Relaxed structures: TlSnCl3

In TlSnCl3, every Cl atom was replaced by F, Br or I. Each began in the structure of TlSnCl3, and the atoms and the lattice relaxed within its symmetry.

TlSnCl3 (R-3), relaxed in LDA (CP2K):
{"group": "R-3", "cell": {"a": 7.879, "c": 16.129}, "sites": [["Cl", "18f", 0.0122, 0.7492, 0.2506], ["Sn", "6c", 0, 0, 0.354], ["Tl", "6c", 0, 0, 0.1068]]}

TlSnF3 (R-3), relaxed in r2SCAN+rVV10 (our DFT code):
{"group": "R-3", "cell": {"a": 6.684, "c": 15.189}, "sites": [["F", "18f", 0.0233, 0.2487, 0.7236], ["Sn", "6c", 0, 0, 0.3663], ["Tl", "6c", 0, 0, 0.1221]]}

TlSnF3 (R-3), relaxed in LDA (CP2K):
{"group": "R-3", "cell": {"a": 6.601, "c": 14.791}, "sites": [["F", "18f", 0.012, 0.2469, 0.7281], ["Sn", "6c", 0, 0, 0.3666], ["Tl", "6c", 0, 0, 0.1202]]}

TlSnBr3 (R-3), relaxed in LDA (CP2K) (doubtful: it relaxed to a cell whose proportions differ from the given one's by over 8%):
{"group": "R-3", "cell": {"a": 7.808, "c": 19.56}, "sites": [["Br", "18f", 0.0249, 0.6131, 0.9109], ["Sn", "6c", 0, 0, 0.3372], ["Tl", "6c", 0, 0, 0.1246]]}

TlSnI3 (R-3), relaxed in r2SCAN+rVV10 (our DFT code):
{"group": "R-3", "cell": {"a": 8.064, "c": 23.508}, "sites": [["I", "18f", 0.0025, 0.6353, 0.9206], ["Sn", "6c", 0, 0, 0.334], ["Tl", "6c", 0, 0, 0.1519]]}

TlSnI3 (R-3), relaxed in LDA (CP2K):
{"group": "R-3", "cell": {"a": 8.074, "c": 22.19}, "sites": [["I", "18f", 0.0062, 0.3885, 0.9147], ["Sn", "6c", 0, 0, 0.3332], ["Tl", "6c", 0, 0, 0.1414]]}

TlSnBr3 (R-3), held on the lattice of TlSnCl3, relaxed in rVV10 (our DFT code):
{"group": "R-3", "cell": {"a": 8.051, "c": 16.92}, "sites": [["Br", "18f", 0.0364, 0.7457, 0.2394], ["Sn", "6c", 0, 0, 0.3512], ["Tl", "6c", 0, 0, 0.0987]]}

TlSnBr3 (R-3), held on the lattice of TlSnCl3, relaxed in r2SCAN+rVV10 (our DFT code):
{"group": "R-3", "cell": {"a": 8.172, "c": 16.217}, "sites": [["Br", "18f", 0.0175, 0.7453, 0.2463], ["Sn", "6c", 0, 0, 0.3566], ["Tl", "6c", 0, 0, 0.1013]]}

TlSnBr3 (R-3), held on the lattice of TlSnCl3, relaxed in LDA (CP2K):
{"group": "R-3", "cell": {"a": 7.878, "c": 16.13}, "sites": [["Br", "18f", 0.0309, 0.746, 0.2394], ["Sn", "6c", 0, 0, 0.3542], ["Tl", "6c", 0, 0, 0.0977]]}
